Relaxed structures from a DFT study of Me2S2 adsorbed on bare Cu(111)

They can include metastable forms and reference structures, such as a clean host or a free molecule. Learned potentials proposed many of the starting structures, and made any amorphous part.

A slab (C2Cu64H6S2), relaxed in r2SCAN+rVV10 with the first 32 atoms held:
74
Lattice="10.07 0 0 -5.035 8.7209 0 0 0 27" pbc="T T F"
Cu 0 1.454 5
Cu 2.518 1.454 5
Cu 5.035 1.454 5
Cu 7.553 1.454 5
Cu -1.259 3.634 5
Cu 1.259 3.634 5
Cu 3.776 3.634 5
Cu 6.294 3.634 5
Cu -2.518 5.814 5
Cu 0 5.814 5
Cu 2.518 5.814 5
Cu 5.035 5.814 5
Cu -3.776 7.994 5
Cu -1.259 7.994 5
Cu 1.259 7.994 5
Cu 3.776 7.994 5
Cu 1.259 0.727 7.056
Cu 3.776 0.727 7.056
Cu 6.294 0.727 7.056
Cu 8.811 0.727 7.056
Cu 0 2.907 7.056
Cu 2.518 2.907 7.056
Cu 5.035 2.907 7.056
Cu 7.553 2.907 7.056
Cu -1.259 5.087 7.056
Cu 1.259 5.087 7.056
Cu 3.776 5.087 7.056
Cu 6.294 5.087 7.056
Cu -2.518 7.267 7.056
Cu 0 7.267 7.056
Cu 2.518 7.267 7.056
Cu 5.035 7.267 7.056
Cu 2.494 0.015 9.115
Cu 4.988 0.017 9.115
Cu 7.517 0.024 9.088
Cu 10.029 0.024 9.081
Cu 1.22 2.2 9.092
Cu 3.74 2.2 9.1
Cu 6.261 2.199 9.087
Cu 8.773 2.201 9.09
Cu -0.038 4.379 9.086
Cu 2.481 4.382 9.097
Cu 4.999 4.38 9.097
Cu 7.515 4.392 9.116
Cu -1.31 6.57 9.145
Cu 1.225 6.564 9.083
Cu 3.738 6.565 9.089
Cu 6.269 6.552 9.113
Cu -0.05 1.479 11.129
Cu 2.462 1.506 11.119
Cu 5.001 1.502 11.121
Cu 7.51 1.478 11.13
Cu -1.291 3.636 11.114
Cu 6.23 3.639 11.122
Cu 1.217 3.657 11.134
Cu 3.724 3.662 11.14
Cu -0.002 5.82 11.089
Cu 2.475 5.839 11.135
Cu 4.957 5.834 11.112
Cu -3.86 8.036 11.087
Cu 1.244 8.02 11.108
Cu 3.728 8.022 11.131
Cu -2.592 5.806 11.216
Cu -1.276 8.054 11.215
S -2.251 5.939 13.494
S -1.615 7.938 13.496
H 5.604 6.787 13.933
H 0.599 7.085 13.932
H 5.444 0.092 14.3
H 5.798 5.06 14.3
C 6.252 6.047 14.403
C -0.046 7.826 14.403
H 6.443 6.277 15.45
H -0.236 7.597 15.45

A slab (C2Cu64H6S2), relaxed in r2SCAN+rVV10 with the first 32 atoms held:
74
Lattice="10.07 0 0 -5.035 8.7209 0 0 0 27" pbc="T T F"
Cu 0 1.454 5
Cu 2.518 1.454 5
Cu 5.035 1.454 5
Cu 7.553 1.454 5
Cu -1.259 3.634 5
Cu 1.259 3.634 5
Cu 3.776 3.634 5
Cu 6.294 3.634 5
Cu -2.518 5.814 5
Cu 0 5.814 5
Cu 2.518 5.814 5
Cu 5.035 5.814 5
Cu -3.776 7.994 5
Cu -1.259 7.994 5
Cu 1.259 7.994 5
Cu 3.776 7.994 5
Cu 1.259 0.727 7.056
Cu 3.776 0.727 7.056
Cu 6.294 0.727 7.056
Cu 8.811 0.727 7.056
Cu 0 2.907 7.056
Cu 2.518 2.907 7.056
Cu 5.035 2.907 7.056
Cu 7.553 2.907 7.056
Cu -1.259 5.087 7.056
Cu 1.259 5.087 7.056
Cu 3.776 5.087 7.056
Cu 6.294 5.087 7.056
Cu -2.518 7.267 7.056
Cu 0 7.267 7.056
Cu 2.518 7.267 7.056
Cu 5.035 7.267 7.056
Cu 2.476 0.018 9.084
Cu 4.995 0.021 9.093
Cu 7.519 0.021 9.091
Cu 10.034 0.017 9.088
Cu 1.221 2.215 9.114
Cu 3.738 2.2 9.095
Cu 6.256 2.201 9.099
Cu 8.775 2.198 9.085
Cu -0.025 4.389 9.145
Cu 2.468 4.373 9.113
Cu 4.997 4.384 9.092
Cu 7.514 4.385 9.087
Cu -1.286 6.554 9.115
Cu 1.206 6.556 9.112
Cu 3.744 6.564 9.083
Cu 6.256 6.564 9.089
Cu -0.065 1.455 11.105
Cu 2.48 1.457 11.121
Cu 4.988 1.482 11.137
Cu 7.499 1.477 11.136
Cu -1.347 3.633 11.09
Cu 3.754 3.655 11.116
Cu 6.239 3.659 11.135
Cu -2.595 5.839 11.114
Cu 4.987 5.843 11.13
Cu 2.499 5.864 11.086
Cu -3.828 8.019 11.128
Cu -1.319 8.046 11.121
Cu 1.218 8.049 11.108
Cu 3.729 8.021 11.131
Cu 1.226 3.619 11.217
Cu -0.065 5.882 11.215
S 1.295 3.98 13.499
S -0.144 5.512 13.492
H -0.516 2.447 13.942
H 1.666 7.039 13.95
H 1.09 1.791 14.321
H 0.058 7.702 14.311
C 0.442 2.664 14.414
C 0.702 6.827 14.414
H 0.328 2.951 15.457
H 0.806 6.544 15.46

A slab (C2Cu64H6S2), relaxed in r2SCAN+rVV10 with the first 32 atoms held:
74
Lattice="10.07 0 0 -5.035 8.7209 0 0 0 27" pbc="T T F"
Cu 0 1.454 5
Cu 2.518 1.454 5
Cu 5.035 1.454 5
Cu 7.553 1.454 5
Cu -1.259 3.634 5
Cu 1.259 3.634 5
Cu 3.776 3.634 5
Cu 6.294 3.634 5
Cu -2.518 5.814 5
Cu 0 5.814 5
Cu 2.518 5.814 5
Cu 5.035 5.814 5
Cu -3.776 7.994 5
Cu -1.259 7.994 5
Cu 1.259 7.994 5
Cu 3.776 7.994 5
Cu 1.259 0.727 7.056
Cu 3.776 0.727 7.056
Cu 6.294 0.727 7.056
Cu 8.811 0.727 7.056
Cu 0 2.907 7.056
Cu 2.518 2.907 7.056
Cu 5.035 2.907 7.056
Cu 7.553 2.907 7.056
Cu -1.259 5.087 7.056
Cu 1.259 5.087 7.056
Cu 3.776 5.087 7.056
Cu 6.294 5.087 7.056
Cu -2.518 7.267 7.056
Cu 0 7.267 7.056
Cu 2.518 7.267 7.056
Cu 5.035 7.267 7.056
Cu 2.484 0.016 9.083
Cu 5.015 0.015 9.102
Cu 7.518 0.024 9.122
Cu 10.035 0.039 9.116
Cu 1.222 2.195 9.085
Cu 3.758 2.196 9.091
Cu 6.282 2.197 9.096
Cu -0.032 4.372 9.089
Cu 2.462 4.369 9.106
Cu 5.001 4.38 9.078
Cu 7.542 4.37 9.123
Cu -1.291 6.553 9.091
Cu 1.225 6.579 9.122
Cu 3.742 6.56 9.083
Cu 6.255 6.553 9.086
Cu 8.78 2.201 9.172
Cu 2.518 1.457 11.094
Cu 4.989 1.491 11.112
Cu 1.22 3.655 11.143
Cu 3.737 3.657 11.111
Cu 6.231 3.691 11.105
Cu 2.487 5.82 11.106
Cu 4.987 5.83 11.128
Cu -2.579 5.865 11.13
Cu -0.052 5.86 11.097
Cu -3.8 7.988 11.119
Cu -1.319 8.008 11.111
Cu 3.762 7.981 11.103
Cu 0.032 1.401 11.199
Cu 7.512 1.521 11.198
Cu -1.334 3.752 11.215
Cu 1.186 7.981 11.22
S -0.13 2.855 12.936
S 6.862 0.402 13.04
H 4.571 0.916 13.732
H 5.685 2.278 14.036
H 2.043 3.023 14.012
H 1.203 4.596 13.992
C 5.565 1.197 14.078
C 1.087 3.525 14.15
H 5.715 0.844 15.098
H 0.689 3.325 15.144

A slab (C2Cu64H6S2), relaxed in rev-vdW-DF2 with the first 32 atoms held:
74
Lattice="10.204 0 0 -5.102 8.8369 0 0 0 27.3591" pbc="T T F"
Cu 0 1.473 5.066
Cu 2.551 1.473 5.066
Cu 5.102 1.473 5.066
Cu 7.653 1.473 5.066
Cu -1.276 3.682 5.066
Cu 1.276 3.682 5.066
Cu 3.826 3.682 5.066
Cu 6.378 3.682 5.066
Cu -2.551 5.891 5.066
Cu 0 5.891 5.066
Cu 2.551 5.891 5.066
Cu 5.102 5.891 5.066
Cu -3.826 8.1 5.066
Cu -1.276 8.1 5.066
Cu 1.276 8.1 5.066
Cu 3.826 8.1 5.066
Cu 1.276 0.737 7.15
Cu 3.826 0.737 7.15
Cu 6.378 0.737 7.15
Cu 8.928 0.737 7.15
Cu 0 2.946 7.15
Cu 2.551 2.946 7.15
Cu 5.102 2.946 7.15
Cu 7.653 2.946 7.15
Cu -1.276 5.155 7.15
Cu 1.276 5.155 7.15
Cu 3.826 5.155 7.15
Cu 6.378 5.155 7.15
Cu -2.551 7.364 7.15
Cu 0 7.364 7.15
Cu 2.552 7.364 7.15
Cu 5.102 7.364 7.15
Cu 2.53 0.013 9.233
Cu 5.056 0.015 9.233
Cu 7.621 0.022 9.205
Cu 10.165 0.022 9.199
Cu 1.239 2.227 9.21
Cu 3.793 2.228 9.217
Cu 6.348 2.226 9.205
Cu 8.893 2.228 9.208
Cu -0.035 4.435 9.204
Cu 2.517 4.438 9.216
Cu 5.068 4.436 9.214
Cu 7.618 4.449 9.234
Cu 1.245 6.649 9.2
Cu 6.356 6.637 9.231
Cu 3.791 6.65 9.206
Cu -1.325 6.656 9.264
Cu 0.003 5.894 11.234
Cu -3.906 8.139 11.233
Cu -0.044 1.496 11.278
Cu 2.5 1.523 11.264
Cu 5.073 1.518 11.269
Cu 7.616 1.494 11.279
Cu -1.303 3.681 11.26
Cu 1.238 3.702 11.284
Cu 3.779 3.708 11.289
Cu 6.32 3.685 11.269
Cu 2.513 5.914 11.284
Cu 5.028 5.908 11.257
Cu 1.266 8.123 11.252
Cu 3.784 8.126 11.279
Cu -2.622 5.88 11.361
Cu -1.287 8.156 11.36
S -2.253 6.009 13.664
S -1.65 8.041 13.667
H 5.709 6.82 14.125
H 0.59 7.225 14.122
H 5.459 0.119 14.515
H 5.946 5.089 14.514
C 6.383 6.094 14.597
C -0.082 7.951 14.597
H -3.619 6.343 15.646
H -0.281 7.7 15.646

A slab (C2Cu64H6S2), relaxed in vdW-DF2 with the first 32 atoms held:
74
Lattice="10.6168 0 0 -5.3084 9.1944 0 0 0 28.4661" pbc="T T F"
Cu 0 1.533 5.271
Cu 2.655 1.533 5.271
Cu 5.308 1.533 5.271
Cu 7.963 1.533 5.271
Cu -1.327 3.831 5.271
Cu 1.327 3.831 5.271
Cu 3.981 3.831 5.271
Cu 6.636 3.831 5.271
Cu -2.655 6.13 5.271
Cu 0 6.13 5.271
Cu 2.655 6.13 5.271
Cu 5.308 6.13 5.271
Cu -3.981 8.428 5.271
Cu -1.327 8.428 5.271
Cu 1.327 8.428 5.271
Cu 3.981 8.428 5.271
Cu 1.327 0.766 7.439
Cu 3.981 0.766 7.439
Cu 6.636 0.766 7.439
Cu 9.289 0.766 7.439
Cu 0 3.065 7.439
Cu 2.655 3.065 7.439
Cu 5.308 3.065 7.439
Cu 7.963 3.065 7.439
Cu -1.327 5.363 7.439
Cu 1.327 5.363 7.439
Cu 3.981 5.363 7.439
Cu 6.636 5.363 7.439
Cu -2.655 7.662 7.439
Cu 0 7.662 7.439
Cu 2.655 7.662 7.439
Cu 5.308 7.662 7.439
Cu 2.644 0.008 9.606
Cu 5.271 0.007 9.608
Cu 7.939 0.018 9.576
Cu 10.585 0.018 9.565
Cu 1.298 2.312 9.578
Cu 3.957 2.314 9.584
Cu 6.615 2.31 9.574
Cu 9.262 2.311 9.577
Cu -0.026 4.608 9.57
Cu 2.628 4.612 9.587
Cu 5.282 4.609 9.583
Cu 7.938 4.626 9.609
Cu -1.37 6.92 9.648
Cu 1.306 6.913 9.567
Cu 3.954 6.914 9.576
Cu 6.623 6.899 9.604
Cu -0.028 1.547 11.741
Cu 7.942 1.544 11.744
Cu 2.618 1.577 11.719
Cu 5.296 1.569 11.729
Cu -1.336 3.819 11.717
Cu 1.305 3.842 11.747
Cu 6.595 3.824 11.73
Cu 0.026 6.12 11.685
Cu 2.635 6.144 11.75
Cu 5.25 6.139 11.72
Cu 1.335 8.441 11.717
Cu 3.953 8.444 11.745
Cu -4.05 8.461 11.683
Cu 3.95 3.849 11.751
Cu -2.713 6.106 11.825
Cu -1.32 8.482 11.825
S -2.326 6.274 14.406
S -1.707 8.323 14.405
H 6.011 7.045 14.862
H 0.574 7.554 14.858
H 5.604 0.061 15.301
H 6.29 5.343 15.307
C 6.696 6.354 15.35
C -0.11 8.244 15.346
H -3.727 6.645 16.38
H -0.302 7.956 16.377

The free adsorbate (C2H6S2), relaxed in rev-vdW-DF2:
10
C2H6S2
C 1.866 -0.048 -0.282
S 0.92 0.323 1.234
S -0.753 1.272 0.535
C -1.881 -0.1 0.118
H 2.813 -0.494 0.055
H 2.072 0.873 -0.839
H 1.334 -0.769 -0.914
H -1.49 -0.693 -0.717
H -2.051 -0.735 0.995
H -2.828 0.369 -0.186

The free adsorbate (C2H6S2), relaxed in vdW-DF2:
10
C2H6S2
C 1.902 -0.045 -0.296
S 0.937 0.318 1.246
S -0.768 1.285 0.536
C -1.918 -0.11 0.123
H 2.83 -0.51 0.039
H 2.121 0.878 -0.828
H 1.359 -0.737 -0.936
H -1.513 -0.718 -0.684
H -2.103 -0.718 1.006
H -2.847 0.358 -0.205

A slab (C2Cu64H6S2), relaxed in rev-vdW-DF2 with the first 32 atoms held:
74
Lattice="10.204 0 0 -5.102 8.8369 0 0 0 27.3591" pbc="T T F"
Cu 0 1.473 5.066
Cu 2.551 1.473 5.066
Cu 5.102 1.473 5.066
Cu 7.653 1.473 5.066
Cu -1.276 3.682 5.066
Cu 1.276 3.682 5.066
Cu 3.826 3.682 5.066
Cu 6.378 3.682 5.066
Cu -2.551 5.891 5.066
Cu 0 5.891 5.066
Cu 2.551 5.891 5.066
Cu 5.102 5.891 5.066
Cu -3.826 8.1 5.066
Cu -1.276 8.1 5.066
Cu 1.276 8.1 5.066
Cu 3.826 8.1 5.066
Cu 1.276 0.737 7.15
Cu 3.826 0.737 7.15
Cu 6.378 0.737 7.15
Cu 8.928 0.737 7.15
Cu 0 2.946 7.15
Cu 2.551 2.946 7.15
Cu 5.102 2.946 7.15
Cu 7.653 2.946 7.15
Cu -1.276 5.155 7.15
Cu 1.276 5.155 7.15
Cu 3.826 5.155 7.15
Cu 6.378 5.155 7.15
Cu -2.551 7.364 7.15
Cu 0 7.364 7.15
Cu 2.552 7.364 7.15
Cu 5.102 7.364 7.15
Cu 2.549 0.003 9.241
Cu 5.076 0.007 9.234
Cu 7.598 0.006 9.236
Cu 10.179 0.017 9.199
Cu 1.248 2.227 9.206
Cu 3.799 2.224 9.203
Cu 6.353 2.225 9.203
Cu 8.901 2.226 9.199
Cu -0.025 4.445 9.207
Cu 2.526 4.437 9.204
Cu 5.077 4.454 9.236
Cu 7.625 4.451 9.227
Cu -1.323 6.649 9.245
Cu 3.826 6.637 9.24
Cu 6.351 6.636 9.229
Cu 1.251 6.663 9.21
Cu 5.065 1.542 11.234
Cu 6.345 3.667 11.244
Cu -0.016 5.887 11.235
Cu -3.879 8.155 11.238
Cu -0.037 1.503 11.271
Cu 2.503 1.518 11.263
Cu 7.636 1.514 11.258
Cu -1.293 3.693 11.258
Cu 1.243 3.704 11.274
Cu 3.772 3.698 11.263
Cu -2.566 5.919 11.343
Cu 2.52 5.902 11.251
Cu 3.791 8.147 11.258
Cu 5.029 5.925 11.387
Cu -1.331 8.134 11.356
Cu 1.28 8.124 11.378
S 6.368 5.812 13.229
S -0.044 8.24 13.231
H -0.89 6.082 14.045
H 0.908 6.139 14.071
H 5.432 7.921 14.07
H -2.973 7.955 14.063
C -0.012 6.704 14.265
C -3.861 7.344 14.271
H -3.85 7.011 15.317
H -0.039 7.031 15.313

A slab (C2Cu64H6S2), relaxed in vdW-DF2 with the first 32 atoms held:
74
Lattice="10.6168 0 0 -5.3084 9.1944 0 0 0 28.4661" pbc="T T F"
Cu 0 1.533 5.271
Cu 2.655 1.533 5.271
Cu 5.308 1.533 5.271
Cu 7.963 1.533 5.271
Cu -1.327 3.831 5.271
Cu 1.327 3.831 5.271
Cu 3.981 3.831 5.271
Cu 6.636 3.831 5.271
Cu -2.655 6.13 5.271
Cu 0 6.13 5.271
Cu 2.655 6.13 5.271
Cu 5.308 6.13 5.271
Cu -3.981 8.428 5.271
Cu -1.327 8.428 5.271
Cu 1.327 8.428 5.271
Cu 3.981 8.428 5.271
Cu 1.327 0.766 7.439
Cu 3.981 0.766 7.439
Cu 6.636 0.766 7.439
Cu 9.289 0.766 7.439
Cu 0 3.065 7.439
Cu 2.655 3.065 7.439
Cu 5.308 3.065 7.439
Cu 7.963 3.065 7.439
Cu -1.327 5.363 7.439
Cu 1.327 5.363 7.439
Cu 3.981 5.363 7.439
Cu 6.636 5.363 7.439
Cu -2.655 7.662 7.439
Cu 0 7.662 7.439
Cu 2.655 7.662 7.439
Cu 5.308 7.662 7.439
Cu 10.595 0.011 9.555
Cu 1.308 2.308 9.569
Cu 3.959 2.311 9.561
Cu 6.626 2.304 9.553
Cu 9.27 2.308 9.561
Cu -2.674 4.634 9.604
Cu -0.015 4.611 9.558
Cu 2.639 4.612 9.567
Cu 5.297 4.637 9.615
Cu -1.378 6.916 9.647
Cu 1.308 6.931 9.587
Cu 4.005 6.894 9.627
Cu 6.619 6.897 9.615
Cu -2.625 9.188 9.617
Cu -0.016 9.19 9.617
Cu 2.593 9.183 9.621
Cu -0.025 1.561 11.733
Cu 2.621 1.586 11.716
Cu 5.279 1.626 11.655
Cu 7.968 1.56 11.712
Cu -1.326 3.821 11.706
Cu 1.313 3.838 11.735
Cu 3.935 3.848 11.714
Cu 6.628 3.775 11.671
Cu 0.001 6.07 11.659
Cu 2.639 6.129 11.707
Cu -4.02 8.52 11.656
Cu 3.961 8.472 11.716
Cu -2.651 6.155 11.848
Cu 5.234 6.164 11.911
Cu 1.359 8.441 11.898
Cu -1.375 8.458 11.866
S 6.644 5.984 13.801
S -0.033 8.597 13.807
H 0.886 6.444 14.61
H 5.745 8.143 14.612
H -0.898 6.435 14.654
H -3.089 8.12 14.684
C -0.003 7.026 14.841
C -3.997 7.544 14.852
H -4.043 7.215 15.889
H 0.021 7.345 15.882
